Relaxed point defects in Mg2Ga2Se2S3 (P-3m1)

Each is one defect in a periodic cell, named by the atoms that it adds and removes. Nearby atoms may have rearranged, and its site needn't be the most stable one. Unless it was free, the lattice is the bulk crystal's, which may come from another functional.

Ga in place of one Se atom (Ga15Mg14S21Se13, charge +3), loosely relaxed in r2SCAN+rVV10:
63
Lattice="7.5533 6.5414 0 -1.8883 9.812 0 0 0 15.5341" pbc="T T T"
S 1.959 3.319 0.038
S -1.874 9.749 0.037
S 3.785 13.071 0.014
S 0.017 6.488 0.095
S 3.841 6.582 0.102
S 1.861 9.821 0.062
S 5.665 9.815 0.068
Mg 0.077 2.153 0.975
Mg 5.708 5.373 1.446
Mg 5.599 11.993 1.45
Mg 1.973 5.491 1.455
Mg 0.012 8.655 1.466
Mg 3.727 8.773 1.453
Mg 1.929 12.047 1.462
S -0.006 4.29 2.924
S 3.794 4.403 2.88
S 1.898 7.631 2.92
S 5.74 7.676 2.943
S -0.008 10.909 2.873
S 3.747 10.898 2.861
S 5.686 14.142 2.872
Ga 0.032 2.176 3.983
Ga 3.749 10.929 5.034
Ga 5.608 14.219 5.044
Ga 3.718 4.338 5.053
Ga -0.024 4.781 5.063
Ga 5.223 7.416 5.053
Ga 1.8 7.688 5.102
Ga 0.06 10.88 5.136
Se 1.86 12.024 6.241
Se 5.612 12.019 6.245
Se 5.614 5.435 6.263
Se 1.866 5.47 6.27
Se -0.1 8.754 6.257
Se 3.711 8.771 6.263
Se 3.799 10.887 9.445
Se 0.03 4.337 9.47
Se 3.8 4.357 9.454
Se 1.913 7.621 9.455
Se 5.698 7.636 9.467
Se 0.008 10.891 9.464
Se 5.685 14.151 9.451
Ga 1.905 11.983 10.546
Ga 0.019 2.174 10.607
Ga 1.909 5.448 10.574
Ga 5.685 5.448 10.557
Ga 0.013 8.706 10.56
Ga 3.789 8.717 10.57
Ga 5.681 11.978 10.561
S 1.913 11.994 12.738
S 0.029 2.174 12.806
S 5.701 5.44 12.75
S 1.939 5.464 12.77
S 0.02 8.674 12.755
S 3.78 8.721 12.766
S 5.677 11.967 12.755
Mg 0.07 10.848 13.938
Mg 0.037 4.405 13.972
Mg 3.825 4.356 13.975
Mg 1.911 7.632 14.032
Mg 5.646 7.606 13.969
Mg 3.775 10.899 13.988
Mg 5.686 14.133 13.984

Ga in place of one Se atom (Ga15Mg14S21Se13, charge -1), loosely relaxed in r2SCAN+rVV10:
63
Lattice="7.5533 6.5414 0 -1.8883 9.812 0 0 0 15.5341" pbc="T T T"
Mg 1.877 5.441 1.517
Mg 5.65 5.462 1.522
Mg 0 8.735 1.514
Mg 3.795 8.716 1.518
Mg 1.89 11.974 1.52
Mg 5.686 11.998 1.525
Mg 0.003 2.18 1.611
S 3.765 4.337 2.79
S 0.007 4.417 2.822
S 1.892 7.632 2.772
S 5.617 7.602 2.816
S 0.054 10.868 2.811
S 3.804 10.904 2.793
S 5.654 14.192 2.786
Ga 3.749 4.284 4.986
Ga 1.897 7.64 4.963
Ga 3.855 10.903 4.989
Ga 5.626 14.231 4.981
Ga 0.036 4.434 5.082
Ga 5.606 7.608 5.074
Ga 0.042 10.853 5.067
Ga -0.005 2.191 5.689
Se 5.582 5.399 6.097
Se 1.97 5.522 6.106
Se 0.006 8.633 6.1
Se 3.699 8.756 6.111
Se 1.963 11.941 6.103
Se 5.655 12.092 6.097
Se 0 4.354 9.404
Se 3.782 4.361 9.413
Se 1.89 7.633 9.421
Se 5.674 7.635 9.403
Se -0.001 10.908 9.404
Se 3.778 10.903 9.413
Se 5.668 14.17 9.413
Ga 1.885 5.452 10.541
Ga 5.665 5.455 10.541
Ga -0.009 8.727 10.542
Ga 3.774 8.729 10.542
Ga 1.884 12 10.544
Ga 5.655 11.994 10.544
Ga -0.004 2.184 10.551
S 0.001 2.183 12.729
S 1.884 5.449 12.722
S 5.664 5.457 12.723
S 0 8.731 12.722
S 3.786 8.722 12.723
S 1.888 11.991 12.725
S 5.671 11.995 12.725
Mg 1.89 7.633 14.044
Mg 0.001 4.358 14.064
Mg 3.773 4.358 14.053
Mg 5.671 7.634 14.064
Mg -0.002 10.907 14.064
Mg 3.785 10.904 14.054
Mg 5.663 14.18 14.054
S -0.001 0.007 15.525
S 1.884 3.265 15.525
S 3.768 6.531 15.506
S -0.002 6.556 15.506
S 1.905 9.81 15.506
S 5.675 9.811 15.528
S 3.778 13.083 15.516

Ga in place of one Se atom (Ga15Mg14S21Se13, charge -3), loosely relaxed in r2SCAN+rVV10:
63
Lattice="7.5533 6.5414 0 -1.8883 9.812 0 0 0 15.5341" pbc="T T T"
Mg -0.002 2.183 1.595
Mg 1.871 5.43 1.558
Mg 5.662 5.477 1.564
Mg -0.009 8.748 1.553
Mg 3.806 8.719 1.556
Mg 1.872 11.981 1.558
Mg 5.689 11.984 1.567
S 1.891 7.635 2.745
S 0.006 4.371 2.789
S 3.778 4.351 2.777
S 5.656 7.629 2.787
S 0.008 10.897 2.777
S 3.783 10.91 2.776
S 5.66 14.179 2.773
Ga 3.787 4.33 5.015
Ga 1.904 7.635 4.97
Ga 3.795 10.915 5.015
Ga 5.661 14.172 5.011
Ga 0.048 3.979 5.073
Ga 5.998 7.819 5.071
Ga -0.337 11.08 5.052
Se 5.642 5.438 6.038
Se 1.928 5.49 6.04
Se 0.014 8.687 6.031
Se 3.75 8.739 6.036
Se 1.883 11.958 6.036
Se 5.677 12.017 6.037
Ga 0.002 2.179 6.726
Se -0.003 4.38 9.378
Se 3.772 4.353 9.399
Se 1.887 7.633 9.387
Se 5.643 7.619 9.371
Se 0.02 10.89 9.378
Se 3.785 10.907 9.392
Se 5.661 14.185 9.399
Ga -0.01 2.179 10.467
Ga 1.87 5.458 10.521
Ga 5.643 5.457 10.524
Ga 0.001 8.731 10.528
Ga 3.771 8.721 10.519
Ga 1.887 11.982 10.526
Ga 5.666 12.009 10.524
S 0.001 2.185 12.661
S 1.892 5.458 12.706
S 5.666 5.45 12.71
S 0.001 8.719 12.713
S 3.775 8.729 12.705
S 1.892 11.998 12.712
S 5.661 11.997 12.711
Mg 0.001 4.359 14.045
Mg 5.67 7.637 14.044
Mg -0.004 10.907 14.045
Mg 3.781 4.363 14.062
Mg 1.892 7.635 14.061
Mg 3.776 10.908 14.062
Mg 5.662 14.171 14.064
S 1.891 3.274 15.47
S 0 6.543 15.489
S 3.778 6.538 15.487
S -1.888 9.811 15.47
S 1.894 9.814 15.487
S 5.665 9.814 15.474
S 3.778 13.083 15.5

Ga in place of one Se atom (Ga15Mg14S21Se13, charge +2, atomic moments summing to 0.6 μB), loosely relaxed in r2SCAN+rVV10:
63
Lattice="7.5533 6.5414 0 -1.8883 9.812 0 0 0 15.5341" pbc="T T T"
S 1.882 3.139 0.026
S 3.76 12.997 0.048
S 5.647 16.199 0.047
S 3.745 6.47 0.053
S 1.886 9.687 0.095
S -0.017 6.407 0.21
Mg -0.029 1.986 1.334
Mg 1.968 5.258 1.422
Mg 5.629 5.343 1.444
Mg 3.826 8.642 1.417
Mg 5.54 11.796 1.39
Mg -0.016 8.674 1.491
Mg 1.884 11.916 1.532
S 5.632 7.529 2.811
S -0.014 4.117 2.904
S 3.815 4.311 2.857
S -0.012 10.85 2.865
S 3.743 10.766 2.853
S 5.757 14.032 3.031
S 1.63 7.428 3.14
Ga -0.098 6.044 4.016
Ga 0.134 2.908 4.904
Ga 3.724 4.57 5.042
Ga 5.605 7.891 4.994
Ga 3.875 11.106 5.022
Ga 0.216 11.09 5.051
Ga 5.536 14.487 5.238
Ga 1.878 7.794 5.367
Se 5.853 12.172 6.013
Se 1.691 5.407 6.069
Se 5.556 5.763 6.226
Se 2.034 12.21 6.195
Se 3.799 8.934 6.256
Se -0.066 9.008 6.307
Se 0.002 4.275 9.46
Se 3.77 4.297 9.47
Se 1.883 7.556 9.462
Se 5.678 7.568 9.466
Se 0.003 10.831 9.483
Se 3.788 10.842 9.472
Se 5.668 14.098 9.471
Ga -0.002 2.111 10.593
Ga 1.872 5.379 10.584
Ga 5.657 5.388 10.571
Ga -0.005 8.647 10.594
Ga 3.77 8.653 10.562
Ga 1.887 11.928 10.573
Ga 5.674 11.922 10.586
S 0.007 2.068 12.782
S 5.654 5.344 12.765
S 1.876 5.37 12.785
S -0.007 8.604 12.794
S 3.758 8.628 12.755
S 1.892 11.888 12.768
S 5.68 11.896 12.784
Mg 0.011 4.248 14.025
Mg 3.762 4.25 14.004
Mg 1.889 7.545 14.047
Mg 5.644 7.524 13.976
Mg 0.016 10.787 14.015
Mg 3.774 10.799 14.002
Mg 5.646 14.062 14.032
S 5.666 9.695 15.522

Ga in place of one Se atom (Ga15Mg14S21Se13, charge -2, atomic moments summing to 0.6 μB), loosely relaxed in r2SCAN+rVV10:
63
Lattice="7.5533 6.5414 0 -1.8883 9.812 0 0 0 15.5341" pbc="T T T"
Mg 0.02 2.168 1.531
Mg 1.896 5.434 1.525
Mg 5.678 5.464 1.542
Mg 0.002 8.737 1.544
Mg 3.795 8.723 1.527
Mg 1.883 11.987 1.545
Mg 5.669 11.979 1.529
S 0.003 4.355 2.742
S 3.796 4.365 2.784
S 1.894 7.615 2.759
S 5.667 7.646 2.771
S 0.025 10.899 2.781
S 3.78 10.897 2.786
S 5.67 14.164 2.778
Ga -0.074 3.916 4.95
Ga 3.818 4.391 5.006
Ga 1.844 7.579 4.97
Ga 5.878 7.96 5
Ga 3.764 10.913 5.006
Ga -0.233 11.145 5.034
Ga 5.675 14.184 4.999
Se 1.837 5.371 6.016
Se 5.696 5.558 6.025
Se 0.013 8.734 6.033
Se 3.697 8.715 6.046
Se 5.686 11.983 6.03
Se 1.939 12.031 6.079
Ga 0.011 2.102 6.778
Se 0 4.374 9.408
Se 3.777 4.359 9.406
Se 1.884 7.628 9.394
Se 5.644 7.616 9.414
Se 0.023 10.891 9.419
Se 3.783 10.9 9.397
Se 5.662 14.178 9.399
Ga -0.009 2.18 10.511
Ga 5.652 5.446 10.544
Ga 1.883 5.46 10.536
Ga -0.004 8.716 10.539
Ga 3.76 8.723 10.535
Ga 1.899 11.993 10.538
Ga 5.657 12.006 10.531
S 0.005 2.182 12.696
S 5.671 5.449 12.725
S 1.895 5.456 12.718
S 0.003 8.717 12.72
S 3.773 8.724 12.716
S 1.896 11.997 12.72
S 5.664 11.995 12.713
Mg 0.002 4.362 14.046
Mg 5.669 7.636 14.044
Mg 0.006 10.902 14.046
Mg 3.785 4.362 14.056
Mg 1.892 7.633 14.059
Mg 3.779 10.903 14.053
Mg 5.67 14.167 14.058
S 1.904 3.274 15.483
S 0.003 6.537 15.499
S 3.787 6.539 15.5
S -1.881 9.806 15.489
S 1.896 9.81 15.501
S 5.66 9.814 15.475
S 3.782 13.08 15.51

Ga in place of one Mg atom (Ga15Mg13S21Se14, charge -1), relaxed in r2SCAN+rVV10:
63
Lattice="7.5533 6.5414 0 -1.8883 9.812 0 0 0 15.5341" pbc="T T T"
S 0.022 6.508 0.002
S 3.788 6.565 0.001
S 1.856 9.802 0
S 3.786 13.085 0
Ga -0.002 2.184 1.531
Mg 1.896 5.422 1.496
Mg 5.685 5.456 1.485
Mg -0.017 8.714 1.49
Mg 3.782 8.727 1.493
Mg 1.887 12.002 1.482
Mg 5.672 11.962 1.494
S 3.799 4.362 2.804
S 1.887 7.617 2.796
S 5.646 7.619 2.842
S 0.037 10.878 2.828
S 3.765 10.901 2.809
S 5.664 14.148 2.805
S 0.012 4.355 2.85
Ga 0.006 4.42 5.026
Ga 3.787 4.371 4.989
Ga 1.898 7.642 4.984
Ga 5.633 7.628 5.016
Ga 0.007 10.906 4.998
Ga 3.761 10.919 4.997
Ga 5.667 14.163 4.993
Se -0.013 2.19 6.114
Se 5.67 5.433 6.136
Se 1.935 5.478 6.143
Se -0.012 8.709 6.119
Se 3.757 8.758 6.134
Se 1.87 12.016 6.131
Se 5.621 12.007 6.148
Se 0.003 4.358 9.409
Se 3.775 4.358 9.417
Se 1.885 7.635 9.398
Se 5.668 7.637 9.411
Se -0.004 10.908 9.415
Se 3.782 10.898 9.405
Se 5.667 14.182 9.411
Ga 1.878 5.461 10.54
Ga 5.651 5.457 10.536
Ga 0.002 8.728 10.542
Ga 3.766 8.718 10.542
Ga 1.891 11.981 10.538
Ga 5.662 12.004 10.531
Ga -0.009 2.187 10.554
S 0.001 2.184 12.74
S 1.883 5.46 12.719
S 5.678 5.472 12.714
S 0.008 8.726 12.72
S 3.772 8.72 12.72
S 1.866 12.003 12.714
S 5.665 11.977 12.71
Mg 3.81 4.387 14.022
Mg 1.891 7.631 14.045
Mg 3.736 10.92 14.019
Mg 5.67 14.136 14.024
Mg 0.004 4.35 14.066
Mg 5.668 7.649 14.069
Mg -0.013 10.903 14.072
S 2.013 3.325 15.457
S 5.541 9.874 15.457
S 5.665 16.228 15.464

Ga in place of one Mg atom (Ga33Mg31S48Se32, charge +1), relaxed in r2SCAN+rVV10:
144
Lattice="15.1066 0 0 7.5533 13.0827 0 0 0 15.5341" pbc="T T T"
S 3.769 0.002 0.012
S 7.553 0.004 0.012
S 11.337 0.004 0.012
S 5.648 3.273 0.002
S 9.456 3.273 0.002
S 3.771 6.525 0.002
S 7.552 6.54 0.002
S 11.334 6.525 0.002
S 15.106 6.533 0.012
S 5.675 9.823 0.002
S 9.431 9.823 0.002
S 13.213 9.808 0.012
S 16.999 9.809 0.012
S 15.106 0.109 0.075
S 13.312 3.215 0.076
S 16.9 3.215 0.075
Mg 3.793 2.177 1.491
Mg 7.553 2.172 1.507
Mg 11.314 2.178 1.491
Ga 15.107 2.18 1.521
Mg 5.665 5.451 1.503
Mg 9.439 5.451 1.503
Mg 13.211 5.466 1.49
Mg 17 5.466 1.49
Mg 7.553 8.719 1.503
Mg 11.336 8.724 1.507
Mg 15.106 8.726 1.501
Mg 18.877 8.724 1.507
Mg 9.452 11.978 1.49
Mg 13.223 11.989 1.501
Mg 16.991 11.989 1.501
Mg 20.762 11.978 1.49
S 1.829 1.123 2.778
S 5.654 1.086 2.808
S 9.453 1.086 2.808
S 13.278 1.123 2.779
S 15.105 4.291 2.778
S 3.767 4.355 2.795
S 7.553 4.356 2.799
S 11.339 4.356 2.795
S 5.661 7.633 2.799
S 9.446 7.633 2.799
S 13.227 7.622 2.809
S 16.986 7.623 2.808
S 7.554 10.912 2.794
S 11.328 10.913 2.808
S 15.107 10.902 2.81
S 18.887 10.913 2.808
Ga 1.874 1.092 4.986
Ga 5.67 1.084 4.992
Ga 9.432 1.084 4.992
Ga 13.228 1.093 4.986
Ga 15.104 4.345 4.986
Ga 3.78 4.361 4.978
Ga 7.55 4.358 4.983
Ga 11.321 4.361 4.978
Ga 5.662 7.628 4.983
Ga 9.439 7.628 4.983
Ga 13.216 7.636 4.992
Ga 16.992 7.636 4.992
Ga 7.551 10.891 4.977
Ga 11.335 10.894 4.991
Ga 15.104 10.899 4.994
Ga 18.874 10.894 4.992
Se 3.768 2.177 6.092
Se 7.551 2.184 6.116
Se 11.334 2.177 6.093
Se 15.105 2.179 6.115
Se 5.664 5.449 6.106
Se 9.438 5.449 6.106
Se 13.22 5.443 6.093
Se 16.989 5.444 6.093
Se 7.551 8.718 6.106
Se 11.324 8.717 6.115
Se 15.105 8.72 6.118
Se 18.885 8.717 6.116
Se 9.438 11.995 6.093
Se 13.217 11.99 6.117
Se 16.993 11.99 6.117
Se 20.772 11.995 6.092
Se 1.888 1.092 9.445
Se 5.662 1.098 9.445
Se 9.446 1.097 9.445
Se 13.22 1.092 9.444
Se 3.773 4.359 9.436
Se 7.554 4.357 9.42
Se 11.335 4.359 9.435
Se 15.108 4.36 9.445
Se 5.662 7.635 9.42
Se 9.446 7.635 9.42
Se 13.216 7.627 9.446
Se 17 7.626 9.445
Se 7.554 10.907 9.435
Se 11.323 10.903 9.446
Se 15.108 10.902 9.443
Se 18.892 10.904 9.446
Ga 5.671 5.455 10.537
Ga 9.439 5.456 10.537
Ga 7.555 8.718 10.538
Ga 3.774 2.187 10.567
Ga 7.555 2.187 10.56
Ga 11.336 2.187 10.567
Ga 15.108 2.182 10.563
Ga 13.218 5.447 10.567
Ga 16.998 5.447 10.567
Ga 11.327 8.721 10.56
Ga 15.109 8.72 10.56
Ga 18.889 8.721 10.56
Ga 9.437 11.996 10.567
Ga 13.217 11.996 10.56
Ga 17 11.996 10.56
Ga 20.78 11.996 10.567
S 7.552 2.183 12.745
S 15.105 2.179 12.746
S 5.685 5.462 12.722
S 9.419 5.462 12.722
S 7.552 8.696 12.723
S 11.325 8.719 12.745
S 15.105 8.718 12.745
S 18.886 8.719 12.745
S 13.215 11.993 12.745
S 16.996 11.993 12.745
S 3.771 2.192 12.757
S 11.332 2.192 12.757
S 13.209 5.441 12.757
S 17.002 5.441 12.757
S 9.428 11.99 12.757
S 20.783 11.99 12.757
Mg 1.892 1.087 14.032
Mg 5.667 1.087 14.043
Mg 9.438 1.087 14.042
Mg 13.212 1.087 14.032
Mg 3.827 4.39 14.009
Mg 7.553 4.363 14.038
Mg 11.278 4.39 14.009
Mg 15.106 4.365 14.032
Mg 5.667 7.629 14.038
Mg 9.438 7.629 14.038
Mg 13.218 7.635 14.042
Mg 16.994 7.635 14.042
Mg 7.552 10.842 14.009
Mg 11.333 10.9 14.042
Mg 15.106 10.901 14.042
Mg 18.879 10.9 14.042

Mg in place of one Ga atom (Ga31Mg33S48Se32, charge -1), relaxed in r2SCAN+rVV10:
144
Lattice="15.1066 0 0 7.5533 13.0827 0 0 0 15.5341" pbc="T T T"
S 1.906 3.278 0.024
S 13.201 3.279 0.023
S 7.554 6.54 -0.001
S 7.553 13.061 0.023
Mg 3.772 2.181 1.483
Mg 7.554 2.181 1.479
Mg 11.335 2.181 1.482
Mg 15.107 2.179 1.484
Mg 5.664 5.449 1.483
Mg 9.444 5.449 1.483
Mg 13.22 5.445 1.482
Mg 16.995 5.444 1.482
Mg 7.554 8.723 1.483
Mg 11.329 8.719 1.479
Mg 15.106 8.718 1.478
Mg 18.885 8.72 1.479
Mg 9.437 11.994 1.482
Mg 13.216 11.992 1.477
Mg 16.997 11.992 1.477
Mg 20.776 11.994 1.482
S 1.89 1.088 2.802
S 5.666 1.089 2.789
S 9.443 1.089 2.788
S 13.217 1.088 2.801
S 3.781 4.362 2.797
S 7.554 4.361 2.794
S 11.327 4.362 2.797
S 15.108 4.361 2.801
S 5.667 7.63 2.794
S 9.442 7.63 2.795
S 13.218 7.63 2.789
S 16.996 7.629 2.788
S 7.554 10.897 2.797
S 11.33 10.901 2.788
S 15.107 10.902 2.789
S 18.885 10.901 2.788
Ga 1.888 1.086 4.982
Ga 5.662 1.089 4.971
Ga 9.443 1.088 4.971
Ga 13.216 1.087 4.982
Ga 3.779 4.359 4.977
Ga 7.553 4.356 4.976
Ga 11.327 4.359 4.977
Ga 15.106 4.359 4.981
Ga 5.664 7.628 4.977
Ga 9.442 7.628 4.977
Ga 13.217 7.625 4.971
Ga 16.995 7.625 4.97
Ga 7.552 10.896 4.977
Ga 11.326 10.9 4.97
Ga 15.106 10.899 4.969
Ga 18.885 10.9 4.97
Se 3.78 2.181 6.102
Se 7.554 2.174 6.098
Se 11.326 2.181 6.103
Se 15.106 2.178 6.106
Se 5.668 5.45 6.103
Se 9.438 5.45 6.104
Se 13.214 5.45 6.103
Se 16.999 5.45 6.102
Se 7.553 8.716 6.103
Se 11.333 8.722 6.097
Se 15.107 8.719 6.094
Se 18.88 8.721 6.098
Se 9.441 11.985 6.103
Se 13.218 11.99 6.095
Se 16.995 11.99 6.095
Se 20.771 11.985 6.103
Se 1.989 1.035 9.33
Se 13.118 1.03 9.33
Se 15.108 4.476 9.33
Se 5.689 1.09 9.423
Se 9.418 1.09 9.424
Se 3.775 4.358 9.441
Se 7.557 4.359 9.435
Se 11.335 4.355 9.439
Se 5.666 7.63 9.435
Se 9.442 7.633 9.435
Se 13.209 7.649 9.424
Se 17.007 7.65 9.425
Se 7.554 10.907 9.439
Se 11.341 10.881 9.425
Se 15.106 10.901 9.432
Se 18.871 10.881 9.424
Ga 3.764 2.146 10.523
Ga 11.347 2.144 10.523
Mg 15.106 2.18 10.467
Ga 13.258 5.453 10.522
Ga 16.959 5.454 10.522
Ga 15.107 8.717 10.543
Ga 9.465 12.025 10.522
Ga 13.215 11.996 10.542
Ga 17 11.994 10.542
Ga 20.75 12.022 10.523
Ga 7.554 2.174 10.558
Ga 5.663 5.447 10.554
Ga 9.451 5.45 10.553
Ga 7.554 8.729 10.554
Ga 11.338 8.724 10.557
Ga 18.88 8.725 10.558
S 3.78 2.175 12.715
S 7.553 2.177 12.743
S 11.326 2.175 12.715
S 5.664 5.449 12.74
S 9.443 5.449 12.739
S 13.22 5.453 12.714
S 16.994 5.454 12.715
S 7.553 8.721 12.74
S 11.331 8.72 12.743
S 15.107 8.723 12.729
S 18.882 8.72 12.743
S 9.446 11.99 12.714
S 13.221 11.989 12.729
S 16.991 11.988 12.729
S 20.766 11.989 12.715
S 15.106 2.179 12.778
Mg 1.849 1.111 14.003
Mg 5.655 1.09 14.024
Mg 9.452 1.09 14.024
Mg 13.257 1.112 14.003
Mg 15.108 4.314 14.003
Mg 3.763 4.351 14.018
Mg 7.554 4.357 14.032
Mg 11.344 4.352 14.017
Mg 5.664 7.631 14.032
Mg 9.444 7.631 14.032
Mg 13.223 7.62 14.024
Mg 16.992 7.62 14.024
Mg 7.553 10.917 14.018
Mg 11.323 10.909 14.024
Mg 15.106 10.901 14.028
Mg 18.889 10.909 14.024
S 3.774 0 15.527
S 11.332 0 15.527
S 5.666 3.27 15.531
S 9.441 3.271 15.531
S 3.779 6.541 15.531
S 11.329 6.54 15.531
S 15.107 6.537 15.527
S 5.666 9.809 15.531
S 9.441 9.809 15.531
S 13.218 9.81 15.528
S 16.995 9.81 15.528
S 15.107 13.081 15.528
